Relaxed point defects in CaAg (Pm-3m)

Each is one defect in a periodic cell, named by the atoms that it adds and removes. Nearby atoms may have rearranged, and its site needn't be the most stable one. Unless it was free, the lattice is the bulk crystal's, which may come from another functional.

One Ca vacancy (Ag27Ca26), relaxed in r2SCAN:
53
Lattice="11.0574 0 0 0 11.0574 0 0 0 11.0574" pbc="T T T"
Ca 3.436 0 0
Ca 7.622 0 0
Ca 0 3.436 0
Ca 3.708 3.708 0
Ca 7.349 3.708 0
Ca 3.708 7.349 0
Ca 7.349 7.349 0
Ca 0 7.622 0
Ag 5.529 1.736 1.736
Ag 1.736 5.529 1.736
Ag 9.322 5.529 1.736
Ag 5.529 9.322 1.736
Ag 5.529 5.529 1.859
Ag 1.973 1.973 1.973
Ag 9.085 1.973 1.973
Ag 1.973 9.085 1.973
Ag 9.085 9.085 1.973
Ca 0 0 3.436
Ca 3.708 0 3.708
Ca 7.349 0 3.708
Ca 0 3.708 3.708
Ca 3.703 3.703 3.703
Ca 7.354 3.703 3.703
Ca 0 7.349 3.708
Ca 3.703 7.354 3.703
Ca 7.354 7.354 3.703
Ag 1.736 1.736 5.529
Ag 9.322 1.736 5.529
Ag 5.529 1.859 5.529
Ag 1.859 5.529 5.529
Ag 5.529 5.529 5.529
Ag 9.198 5.529 5.529
Ag 5.529 9.198 5.529
Ag 1.736 9.322 5.529
Ag 9.322 9.322 5.529
Ca 3.708 0 7.349
Ca 7.349 0 7.349
Ca 0 3.708 7.349
Ca 0 7.349 7.349
Ca 3.703 3.703 7.354
Ca 7.354 3.703 7.354
Ca 3.703 7.354 7.354
Ca 7.354 7.354 7.354
Ca 0 0 7.622
Ag 1.973 1.973 9.085
Ag 9.085 1.973 9.085
Ag 1.973 9.085 9.085
Ag 9.085 9.085 9.085
Ag 5.529 5.529 9.198
Ag 5.529 1.736 9.322
Ag 1.736 5.529 9.322
Ag 9.322 5.529 9.322
Ag 5.529 9.322 9.322
